Relaxed structures from a DFT study of these cases:
- an O vacancy near the interface of amorphous Al2O3 on amorphous InGaZn4O7
- an O vacancy with added H near the interface of amorphous Al2O3 on amorphous InGaZn4O7

They can include metastable forms and reference structures, such as a clean host or a free molecule. Learned potentials proposed many of the starting structures, and made any amorphous part.

A periodic cell (Al52Ga11HIn11O154Zn44, charge +1), relaxed in r2SCAN:
273
Lattice="11 0 0 0 11 0 0 0 25.5228" pbc="T T T"
O 2.189 0.328 0.005
Zn 3.587 4.411 0.038
Al 3.632 1.36 0.053
Zn 0.569 1.344 0.214
O 5.548 3.934 0.175
O 8.56 7.743 0.179
Al 10.695 4.588 0.35
Zn 2.26 6.963 0.367
Zn 10.522 7.901 0.426
Zn 5.096 8.632 0.386
Ga 6.659 0.504 0.514
O 7.017 9.734 0.595
In 7.555 5.81 0.652
O 3.214 8.836 0.798
Zn 8.626 2.324 1.417
O 2.996 5.6 1.449
O 6.021 7.192 1.443
O 3.961 1.885 1.711
O 10.427 1.566 1.842
O 6.883 1.379 2.122
O 7.761 4.002 2.071
O 10.852 4.482 2.144
O 0.871 7.606 2.084
In 7.75 8.451 2.134
In 5.702 3.201 2.28
Zn 4.462 6.52 2.388
Zn 1.355 5.71 2.586
O 8.738 6.626 2.603
Zn 2.353 8.891 2.635
Zn 10.711 10.909 2.817
Ga 3.048 0.955 3.048
O 9.532 9.373 2.987
O 1.671 10.681 3.053
Zn 0.335 2.795 3.172
O 4.873 4.877 3.336
Zn 10.474 7.671 3.506
In 8.945 4.827 3.649
O 3.785 7.896 3.639
O 6.945 9.56 3.685
Zn 6.329 0.603 3.829
O 2.161 2.435 3.809
O 4.412 10.974 3.8
O 5.466 2.492 4.404
Zn 5.23 8.976 4.442
O 1.926 5.468 4.464
Ga 8.654 9.998 4.636
O 10.198 3.381 4.718
In 3.413 3.862 4.665
O 10.285 0.161 4.818
Zn 5.738 5.769 4.837
O 0.933 8.369 4.828
O 9.944 6.323 5.097
Zn 2.611 7.288 5.102
Zn 1.044 10.325 5.204
O 7.559 5.02 5.283
O 7.662 0.43 5.357
O 6.354 7.388 5.606
Zn 4.319 0.596 5.654
In 0.354 4.847 5.789
Zn 9.425 1.593 5.898
O 8.908 8.65 5.885
Ga 8.128 6.854 5.957
O 4.646 4.669 6.097
O 2.467 0.292 6.155
In 6.447 3.253 6.173
O 4.963 9.756 6.222
In 10.777 7.951 6.581
O 1.827 3.616 6.658
O 3.259 7.675 6.88
Zn 6.614 10.769 6.869
Zn 1.517 1.683 6.982
O 5.423 1.448 7.057
O 8.197 2.487 7.134
Zn 5.359 8.123 7.245
Zn 2.913 9.616 7.32
O 0.836 9.503 7.403
O 0.523 6.182 7.523
O 10.707 1.513 7.573
O 8.695 6.833 7.8
Zn 4.678 5.139 7.97
O 6.226 4.018 8.222
Zn 2.295 6.844 8.304
O 6.719 9.572 8.372
Zn 4.213 1.174 8.543
Zn 9.684 2.89 8.519
Ga 1.98 3.871 8.51
Zn 0.033 10.831 8.522
O 5.63 6.744 8.574
O 2.572 2.144 8.843
Zn 6.948 2.303 8.758
Zn 7.304 5.571 8.856
O 3.829 10.281 8.938
O 3.124 5.148 9.131
Zn 10.223 5.763 9.088
In 8.269 8.455 9.149
O 0.408 3.998 9.428
O 8.786 4.444 9.404
O 9.54 10.048 9.626
O 5.637 1.383 9.938
O 8.551 1.958 10.023
O 2.226 7.692 9.969
Zn 5.598 10.181 9.965
O 1.175 10.986 10.13
Zn 5.539 7.228 10.434
O 7.529 7.094 10.534
O 10.347 7.081 10.574
Ga 8.53 0.269 10.7
In 2.824 9.566 10.704
In 2.112 1.692 10.886
Ga 8.386 3.538 11.115
Zn 3.439 5.133 11.178
O 7.109 10.29 11.182
Ga 1.026 7.294 11.306
O 4.746 8.789 11.268
Zn 10.922 10.024 11.277
Ga 5.293 2.446 11.378
O 6.572 3.792 11.384
Zn 0.405 4.353 11.363
O 3.603 3.187 11.511
O 3.442 0.324 11.785
O 9.604 4.652 11.918
Zn 8.897 6.988 11.946
O 4.968 6.045 11.973
O 9.67 0.202 12.129
O 1.708 5.704 12.067
O 1.181 8.924 12.138
O 0.657 2.532 12.16
Zn 6.522 5.198 12.778
O 8.338 2.357 12.89
Zn 7.206 9.607 12.907
Zn 4.765 7.737 12.978
Ga 10.115 1.84 13.133
O 5.309 1.736 13.243
Al 3.909 0.534 13.439
O 8.799 8.519 13.393
O 8.053 6.085 13.602
Zn 9.764 5.104 13.797
O 3.016 7.481 13.826
Zn 1.526 2.913 13.953
Zn 4.42 3.439 14.039
Al 1.982 6.037 14.034
Zn 9.843 9.985 13.955
O 6.247 8.363 14.15
O 10.918 0.574 14.2
Ga 7.034 2.193 14.182
O 2.745 4.39 14.183
O 0.214 6.399 14.184
O 2.545 1.229 14.287
O 4.194 10.019 14.344
O 10.512 3.375 14.42
O 6.285 4.004 14.409
O 7.007 10.87 14.535
Al 7.869 7.465 14.784
Al 2.996 8.809 14.928
H 1.596 9.689 14.873
Al 1.304 0.335 15.174
Al 5.736 9.804 15.296
O 7.743 1.876 15.861
O 4.21 2.891 15.911
O 9.403 10.259 15.887
Al 6.171 5.001 15.965
O 4.458 5.486 15.989
O 1.928 6.05 15.969
Al 0.142 6.732 15.964
O 9.322 7.588 15.969
Al 7.936 0.134 16.083
Al 2.996 4.302 16.137
O 6.896 6.604 16.067
O 1.473 3.206 16.23
Al 10.747 3.649 16.151
O 5.272 0.14 16.622
O 10.248 5.301 16.591
O 3.352 8.4 16.569
O 6.602 9.074 16.691
O 1.047 0.528 16.825
O 7.519 4.269 16.947
O 0.514 8.292 16.917
Al 9.861 8.978 16.953
Al 4.768 1.781 17.109
O 9.845 2.772 17.306
Al 3.534 6.404 17.344
Al 1.621 1.973 17.552
Al 7.94 2.572 17.556
Al 8.713 5.435 17.552
Al 6.489 7.521 17.706
Al 2.042 8.657 17.798
O 7.685 0.155 17.857
O 3.097 4.657 17.907
O 3.271 1.543 18.03
O 6.09 2.48 18.118
Al 6.09 10.303 18.055
O 5.096 6.532 18.314
O 7.823 6.639 18.508
O 2.489 7.183 18.591
O 9.534 9.488 18.637
O 2.256 10.052 18.819
O 1.077 2.923 18.925
O 5.907 8.819 19.019
O 9.243 4.638 19.109
O 8.714 1.992 19.206
Al 10.186 3.087 19.151
Al 8.931 0.206 19.273
Al 3.365 0.344 19.307
O 5.129 0.186 19.391
Al 2.525 4.172 19.485
Al 5.745 3.13 19.712
O 6.481 4.723 20.024
Al 5.219 5.968 19.998
O 3.954 3.119 20.123
O 1.162 5.295 20.053
Al 8.187 5.66 20.136
O 0.743 8.412 20.117
Al 10.012 8.551 20.051
O 10.696 0.289 20.254
Al 2.054 6.964 20.306
O 9.305 7.056 20.448
Al 1.2 10.141 20.422
O 3.603 5.607 20.597
Al 5.04 8.665 20.564
O 7.771 10.787 20.586
O 2.454 0.414 20.81
Al 6.143 0.377 20.95
O 10.552 3.052 20.974
O 3.308 8.365 20.965
O 5.945 2.115 21.148
O 5.874 7.178 21.144
Al 0.592 4.392 21.43
Al 10.767 1.446 21.686
O 9.569 9.215 21.657
O 5.314 9.979 21.681
Al 4.291 2.647 21.855
O 2.205 3.785 22.045
O 8.403 5.569 22.014
O 1.849 6.647 22.125
Al 9.045 7.318 22.183
Al 8.431 10.483 22.248
O 0.971 10.07 22.365
O 9.257 1.131 22.539
Al 3.311 5.355 22.49
Al 2.367 0.325 22.597
Al 2.977 8.086 22.741
O 3.991 1.152 22.762
O 4.732 4.104 22.815
O 1.094 1.626 22.948
O 6.842 0.351 22.978
O 10.81 4.832 22.974
O 7.643 7.972 22.984
O 4.23 6.855 23.131
Al 5.991 7.237 23.054
Al 8.976 4.601 23.336
O 10.447 7.5 23.282
O 7.572 3.399 23.395
Al 10.633 9.318 23.38
Al 5.075 10.564 23.404
O 3.27 9.858 23.505
Al 7.917 1.681 23.55
Al 0.838 6.366 23.658
Al 1.671 3.28 23.778
O 8.973 9.951 23.916
Al 6.059 4.24 23.993
O 2.309 5.11 24.089
O 5.773 8.875 24.109
O 6.555 5.904 24.187
O 1.955 7.871 24.226
Al 7.707 8.886 24.564
O 3.055 2.748 24.754
Al 2.133 9.573 25.027
O 5.061 0.421 25.095
O 0.424 3.172 25.118
O 9.085 4.739 25.128
O 0.31 9.541 25.096
O 8.022 1.489 25.278
O 0.36 6.152 25.429

A periodic cell (Al52Ga11HIn11O154Zn44, charge +1), relaxed in r2SCAN:
273
Lattice="11 0 0 0 11 0 0 0 25.5228" pbc="T T T"
Al 3.62 1.364 0.062
Zn 3.562 4.401 0.075
Zn 0.554 1.348 0.235
O 5.509 3.891 0.186
O 8.566 7.763 0.185
Al 10.673 4.594 0.362
Zn 2.238 6.977 0.39
Zn 5.087 8.641 0.394
Ga 6.641 0.503 0.526
Zn 10.51 7.914 0.497
O 7.008 9.735 0.582
In 7.557 5.82 0.687
O 3.204 8.847 0.799
Zn 8.614 2.309 1.438
O 6.005 7.205 1.437
O 2.982 5.61 1.455
O 3.947 1.883 1.717
O 10.418 1.562 1.85
O 6.87 1.37 2.13
O 7.752 3.982 2.078
O 0.868 7.608 2.101
In 7.743 8.457 2.132
O 10.841 4.48 2.152
In 5.694 3.195 2.291
Zn 4.46 6.519 2.394
Zn 1.345 5.702 2.595
O 8.681 6.599 2.57
Zn 2.36 8.9 2.648
Zn 10.72 10.896 2.813
O 9.54 9.361 2.967
O 1.671 10.682 3.038
Ga 3.045 0.953 3.061
Zn 0.332 2.783 3.179
O 4.868 4.877 3.334
Zn 10.485 7.685 3.544
In 8.943 4.818 3.646
O 3.792 7.907 3.628
O 6.952 9.583 3.669
Zn 6.323 0.611 3.847
O 2.158 2.435 3.814
O 4.411 10.973 3.801
O 5.466 2.498 4.402
Zn 5.245 8.976 4.439
O 1.944 5.464 4.455
Ga 8.654 10.015 4.619
O 10.2 3.369 4.72
In 3.422 3.85 4.679
O 10.289 0.163 4.803
Zn 5.738 5.765 4.838
O 0.934 8.373 4.844
O 9.952 6.311 5.042
Zn 2.611 7.29 5.084
Zn 1.032 10.32 5.231
O 7.561 5.017 5.278
O 7.67 0.44 5.36
O 6.365 7.399 5.562
Zn 4.33 0.588 5.663
In 0.373 4.831 5.762
O 8.931 8.649 5.828
Zn 9.441 1.584 5.905
Ga 8.138 6.863 5.911
O 2.478 0.275 6.141
O 4.655 4.668 6.099
In 6.459 3.252 6.176
O 5.015 9.772 6.212
In 10.774 7.959 6.605
O 1.848 3.595 6.653
O 3.286 7.705 6.835
Zn 6.634 10.796 6.897
O 5.424 1.468 7.043
Zn 1.542 1.667 6.974
O 8.218 2.482 7.137
Zn 5.375 8.145 7.226
Zn 2.923 9.62 7.334
O 0.581 6.173 7.44
O 0.84 9.519 7.409
O 10.735 1.5 7.571
O 8.739 6.867 7.732
Zn 4.688 5.123 7.979
O 6.253 4.035 8.217
Zn 2.359 6.798 8.227
O 6.741 9.603 8.403
Zn 9.736 2.886 8.515
Ga 1.99 3.826 8.517
O 5.621 6.756 8.523
Zn 4.26 1.185 8.564
Zn 0.105 10.85 8.581
Zn 7.011 2.344 8.761
Zn 7.316 5.617 8.823
O 2.577 2.104 8.867
O 3.862 10.303 8.924
Zn 10.262 5.735 8.961
O 3.125 5.115 9.124
In 8.319 8.482 9.116
O 8.808 4.47 9.323
O 0.411 4.003 9.413
O 9.533 10.118 9.585
O 5.724 1.387 9.921
O 2.375 7.685 9.878
O 8.603 2.047 10.063
Zn 5.671 10.199 10.061
O 1.144 10.945 10.248
O 10.442 7.176 10.254
O 7.539 7.061 10.424
Zn 5.532 7.271 10.377
Ga 8.532 0.332 10.655
In 2.845 9.586 10.665
In 2.169 1.665 10.938
Ga 8.445 3.696 11.075
Ga 1.085 7.232 11.072
Zn 3.448 5.094 11.192
O 4.753 8.81 11.248
Zn 10.747 9.889 11.3
O 7.208 10.286 11.263
Ga 5.409 2.474 11.359
O 6.638 3.87 11.382
Zn 0.402 4.339 11.386
O 3.699 3.17 11.486
Zn 8.985 6.981 11.732
O 3.504 0.293 11.789
O 9.611 4.955 11.8
O 4.943 6.091 11.887
O 1.669 5.72 12.05
O 1.214 8.816 12.022
O 0.675 2.553 12.098
O 9.634 0.279 12.153
Zn 6.487 5.331 12.746
O 9.468 8.656 12.657
Zn 4.697 7.75 12.941
Ga 10.174 1.808 12.992
O 8.547 2.704 12.961
Zn 7.985 9.826 12.99
O 5.637 1.635 13.105
Al 4.118 0.529 13.398
O 8.029 6.239 13.607
Zn 9.678 5.281 13.738
Zn 0.113 8.668 13.686
O 2.968 7.45 13.845
Zn 4.301 3.263 14.018
Al 1.912 6.005 14.012
Ga 7.095 2.472 14.067
Zn 1.536 2.689 14.121
O 3.165 1.673 14.234
O 2.779 4.442 14.24
O 0.201 6.788 14.207
O 6.162 8.103 14.22
O 6.173 4.115 14.312
O 10.932 4.05 14.327
O 4.154 9.964 14.311
O 0.072 1.276 14.451
O 7.067 10.492 14.536
H 1.27 9.496 14.664
Al 2.843 8.844 14.869
Al 7.593 7.318 14.962
Al 5.69 9.559 15.191
O 7.505 1.823 15.755
O 9.064 7.95 15.797
Al 5.892 4.78 16.038
O 1.723 5.963 15.974
Al 0.12 6.793 16.015
Al 7.636 0.103 16.07
Al 10.495 1.062 16.061
O 4.586 3.269 16.147
Al 10.869 3.944 16.05
Al 2.975 4.454 16.134
O 4.365 5.74 16.052
O 9.391 10.678 16.06
O 1.535 3.248 16.287
O 6.958 6.355 16.303
O 5.394 0.171 16.545
O 3.155 8.478 16.54
O 9.819 2.66 16.641
O 10.052 5.472 16.596
O 6.356 8.921 16.739
O 7.394 4.13 16.937
Al 9.757 9.147 16.885
O 0.349 8.325 16.955
Al 4.848 1.802 17.087
O 0.696 0.655 17.184
Al 7.915 2.516 17.435
Al 8.436 5.451 17.456
Al 3.528 6.477 17.473
Al 1.634 2.024 17.573
Al 1.915 8.71 17.795
O 7.597 0.062 17.87
O 3.285 1.514 17.922
O 3.058 4.745 17.946
Al 6.431 7.49 17.858
Al 5.997 10.249 18.055
O 6.153 2.354 18.215
O 5.035 6.568 18.471
O 7.773 6.616 18.632
O 2.405 7.25 18.614
O 9.488 9.475 18.63
O 2.175 10.086 18.825
O 8.971 1.927 18.859
O 1.04 2.999 18.921
O 9.17 4.54 18.995
O 5.956 8.822 19.126
Al 8.932 0.168 19.226
Al 3.299 0.364 19.282
Al 10.241 3.128 19.256
O 5.044 0.142 19.374
Al 2.522 4.251 19.531
Al 5.712 3.11 19.723
Al 9.973 8.495 20.015
O 3.91 3.105 20.11
O 6.46 4.686 20.052
O 1.116 5.329 20.085
Al 8.226 5.598 20.135
Al 5.209 5.933 20.117
O 0.706 8.447 20.144
O 10.644 0.308 20.298
Al 1.99 7.018 20.341
Al 1.128 10.183 20.428
O 9.421 6.94 20.453
O 3.567 5.585 20.638
Al 5.019 8.644 20.618
O 7.763 10.926 20.566
O 2.408 0.439 20.81
Al 6.093 0.371 20.91
O 10.519 3.076 21.028
O 3.285 8.354 20.996
O 5.89 2.099 21.157
O 5.842 7.164 21.224
Al 0.572 4.436 21.483
O 9.433 9.172 21.576
Al 10.751 1.444 21.734
O 5.302 9.988 21.689
Al 4.248 2.645 21.863
O 8.367 5.548 22.003
O 2.173 3.79 22.061
O 1.819 6.65 22.152
Al 9.03 7.321 22.166
Al 8.414 10.515 22.219
O 0.9 10.104 22.38
Al 3.277 5.354 22.535
Al 2.34 0.327 22.607
O 9.234 1.155 22.561
O 3.958 1.151 22.77
O 4.704 4.101 22.821
Al 2.961 8.081 22.776
O 6.83 0.344 22.995
O 1.078 1.639 22.97
O 10.765 4.862 23.004
O 7.637 7.911 23.034
Al 5.972 7.22 23.113
O 4.2 6.843 23.181
O 10.431 7.528 23.267
O 7.537 3.393 23.411
Al 8.925 4.614 23.36
Al 10.621 9.323 23.433
Al 5.066 10.569 23.412
O 3.239 9.857 23.502
Al 7.889 1.677 23.576
Al 0.799 6.385 23.686
Al 1.652 3.282 23.806
O 8.964 9.951 23.878
Al 6.023 4.219 24.021
O 2.271 5.108 24.112
O 5.751 8.874 24.106
O 6.531 5.877 24.227
O 1.92 7.883 24.245
Al 7.708 8.887 24.562
O 3.041 2.751 24.762
Al 2.115 9.584 25.047
O 5.043 0.42 25.098
O 0.402 3.176 25.132
O 9.061 4.74 25.144
O 0.29 9.553 25.133
O 8.013 1.479 25.295
O 0.327 6.165 25.448
O 2.174 0.339 25.518

A periodic cell (Al52Ga11HIn11O154Zn44, charge +1), relaxed in r2SCAN:
273
Lattice="11 0 0 0 11 0 0 0 25.5228" pbc="T T T"
Al 3.628 1.353 0.041
Zn 3.562 4.386 0.052
Zn 0.564 1.335 0.206
O 5.516 3.889 0.171
O 8.568 7.751 0.174
Al 10.687 4.577 0.352
Zn 2.254 6.963 0.374
Zn 10.521 7.9 0.446
Zn 5.094 8.636 0.386
Ga 6.651 0.5 0.515
O 7.013 9.73 0.58
In 7.568 5.818 0.67
O 3.211 8.838 0.793
Zn 8.619 2.315 1.412
O 2.992 5.597 1.444
O 6.015 7.2 1.436
O 3.953 1.882 1.698
O 10.425 1.566 1.83
O 6.877 1.372 2.118
O 7.763 3.99 2.065
O 10.853 4.474 2.143
O 0.872 7.606 2.092
In 7.749 8.455 2.127
In 5.705 3.201 2.271
Zn 4.46 6.524 2.384
Zn 1.352 5.703 2.583
O 8.702 6.607 2.572
Zn 2.363 8.896 2.629
Zn 10.703 10.903 2.785
Ga 3.051 0.961 3.041
O 9.541 9.366 2.968
O 1.668 10.686 3.036
Zn 0.331 2.783 3.173
O 4.876 4.884 3.323
Zn 10.486 7.683 3.526
In 8.947 4.823 3.642
O 3.793 7.909 3.629
O 6.954 9.59 3.66
Zn 6.316 0.626 3.844
O 2.16 2.433 3.808
O 4.401 10.987 3.812
O 5.484 2.514 4.38
Zn 5.258 8.97 4.435
O 1.95 5.473 4.451
Ga 8.652 10.023 4.613
O 10.204 3.38 4.716
In 3.43 3.854 4.651
O 10.287 0.179 4.792
Zn 5.742 5.768 4.83
O 0.941 8.4 4.843
O 9.957 6.327 5.048
Zn 2.615 7.302 5.09
Zn 1.057 10.355 5.136
O 7.565 5.027 5.274
O 7.669 0.448 5.357
O 6.36 7.399 5.568
Zn 4.297 0.554 5.68
In 0.379 4.844 5.757
O 8.924 8.662 5.833
Zn 9.433 1.584 5.912
Ga 8.137 6.873 5.914
O 4.641 4.674 6.088
O 2.439 0.261 6.169
In 6.451 3.257 6.166
O 5.032 9.769 6.206
In 10.778 7.983 6.589
O 1.826 3.591 6.667
O 3.254 7.725 6.857
Zn 6.633 10.803 6.893
O 5.4 1.474 7.028
Zn 1.508 1.665 7.001
O 8.207 2.494 7.134
Zn 5.349 8.15 7.225
O 0.58 6.191 7.439
Zn 2.85 9.622 7.373
O 0.812 9.479 7.524
O 10.708 1.485 7.607
O 8.723 6.876 7.742
Zn 4.659 5.127 7.967
O 6.236 4.05 8.203
Zn 2.329 6.844 8.273
O 6.755 9.619 8.41
Zn 4.227 1.222 8.549
Zn 9.705 2.885 8.531
Ga 1.97 3.853 8.521
O 5.564 6.766 8.526
Zn 0.054 10.841 8.638
Zn 6.99 2.353 8.757
Zn 7.287 5.63 8.819
O 2.553 2.134 8.9
Zn 10.239 5.745 8.921
O 3.852 10.329 8.918
O 3.101 5.149 9.141
In 8.344 8.507 9.128
O 8.79 4.487 9.341
O 0.391 4.027 9.415
O 9.508 10.142 9.693
O 5.673 1.429 9.905
O 2.335 7.754 9.932
Zn 5.671 10.243 10.015
O 8.555 2.049 10.061
O 10.421 7.136 10.273
O 1.16 10.961 10.288
O 7.489 7.075 10.386
Zn 5.492 7.286 10.375
In 2.849 9.64 10.672
Ga 8.531 0.372 10.792
In 2.144 1.716 10.974
Ga 8.42 3.685 11.075
Ga 1.042 7.291 11.112
Zn 3.448 5.12 11.204
O 4.752 8.851 11.243
O 7.103 10.426 11.318
Ga 5.41 2.494 11.363
O 6.606 3.915 11.352
Zn 0.4 4.432 11.358
Zn 10.77 10.014 11.416
O 3.706 3.202 11.536
Zn 8.915 6.883 11.68
O 3.467 0.323 11.822
O 9.592 4.938 11.851
O 4.917 6.145 11.943
O 0.713 2.689 12.143
O 1.691 5.787 12.077
O 9.721 0.42 12.185
O 1.056 8.801 12.194
O 9.196 8.642 12.541
Zn 6.443 5.307 12.763
O 8.484 2.692 12.904
Zn 4.722 7.845 12.955
Zn 7.578 9.59 12.967
O 5.648 1.638 13.109
Ga 10.195 1.964 13.093
Al 4.136 0.566 13.403
O 7.987 6.214 13.623
Zn 10.685 8.316 13.587
Zn 9.537 5.119 13.811
O 2.987 7.567 13.881
Zn 4.324 3.279 14.029
Al 2.015 6.075 14.02
Ga 7.119 2.425 14.101
Zn 1.587 2.72 14.113
O 6.297 8.319 14.11
O 2.742 4.442 14.229
O 0.301 1.159 14.29
O 3.204 1.684 14.289
O 6.193 4.077 14.329
O 0.232 6.646 14.276
O 4.232 10.018 14.329
O 10.563 3.692 14.427
O 7.196 10.634 14.597
Al 2.933 8.937 14.946
H 1.371 9.741 14.887
Al 7.551 7.321 14.963
Al 5.783 9.774 15.275
Al 0.342 0.083 15.576
O 7.82 1.889 15.749
O 9.046 7.877 15.771
O 9.738 10.433 15.913
Al 8.123 0.179 15.957
O 4.364 5.694 16.023
O 1.859 6 16.007
O 4.603 3.245 16.145
Al 10.791 3.792 16.146
Al 2.994 4.414 16.144
Al 5.915 4.775 16.053
Al 0.239 6.696 16.086
O 6.838 6.376 16.241
O 1.516 3.244 16.256
O 5.34 0.159 16.56
O 10.125 5.436 16.619
O 3.178 8.492 16.588
O 6.37 8.895 16.703
Al 9.733 8.973 16.945
O 7.42 4.15 16.962
O 0.372 8.257 16.973
O 0.94 0.537 17.06
Al 4.852 1.786 17.103
O 9.874 2.855 17.244
Al 3.521 6.435 17.445
Al 1.649 2.007 17.548
Al 7.977 2.529 17.52
Al 8.549 5.37 17.551
O 7.763 10.997 17.705
Al 6.423 7.457 17.809
Al 1.939 8.674 17.849
O 3.308 1.533 17.946
O 3.079 4.693 17.944
Al 6.095 10.247 17.992
O 6.184 2.334 18.193
O 5.031 6.545 18.451
O 7.795 6.608 18.575
O 2.416 7.192 18.608
O 9.504 9.418 18.648
O 2.235 10.057 18.848
O 1.101 2.931 18.936
O 8.79 1.893 19.088
Al 10.203 3.066 19.115
O 9.17 4.566 19.093
O 5.986 8.815 19.081
Al 8.957 0.134 19.244
O 5.115 0.14 19.337
Al 3.355 0.355 19.275
Al 2.523 4.174 19.52
Al 5.762 3.082 19.719
O 3.962 3.086 20.113
O 6.468 4.681 20.051
O 1.134 5.297 20.062
Al 5.202 5.915 20.096
O 0.742 8.415 20.112
Al 10.011 8.494 20.059
Al 8.194 5.616 20.164
O 10.683 0.256 20.256
Al 2.026 6.957 20.333
Al 1.192 10.149 20.43
O 9.365 6.976 20.47
O 7.769 10.787 20.549
O 3.57 5.566 20.631
Al 5.047 8.631 20.576
O 2.457 0.428 20.803
Al 6.126 0.334 20.89
O 10.528 3.034 20.947
O 3.313 8.326 20.971
O 5.939 2.064 21.152
O 5.865 7.146 21.193
Al 0.559 4.377 21.427
O 9.532 9.18 21.636
Al 10.75 1.432 21.674
O 5.301 9.971 21.667
Al 4.296 2.618 21.855
O 2.175 3.772 22.035
O 8.368 5.548 22.03
O 1.831 6.642 22.14
Al 9.037 7.295 22.194
Al 8.419 10.473 22.227
O 0.959 10.062 22.358
O 9.239 1.123 22.518
Al 3.284 5.329 22.514
Al 2.36 0.318 22.594
O 3.981 1.138 22.774
O 4.721 4.082 22.812
Al 2.976 8.066 22.753
O 1.074 1.613 22.937
O 6.844 0.314 22.982
O 10.78 4.819 22.97
O 7.638 7.942 23.004
Al 5.981 7.215 23.091
O 4.215 6.824 23.156
O 10.441 7.493 23.284
O 7.553 3.375 23.4
Al 8.951 4.582 23.351
Al 10.629 9.307 23.387
Al 5.075 10.553 23.396
Al 7.904 1.655 23.549
O 3.261 9.842 23.494
Al 0.822 6.355 23.667
Al 1.648 3.263 23.771
O 8.975 9.943 23.895
Al 6.042 4.216 24.007
O 2.28 5.088 24.09
O 5.759 8.861 24.102
O 6.544 5.878 24.213
O 1.945 7.862 24.233
Al 7.71 8.886 24.559
O 3.034 2.736 24.744
Al 2.128 9.567 25.023
O 5.056 0.409 25.089
O 0.404 3.16 25.109
O 9.076 4.728 25.134
O 0.305 9.538 25.097
O 8.023 1.47 25.275
O 0.347 6.144 25.436
O 2.184 0.322 25.51
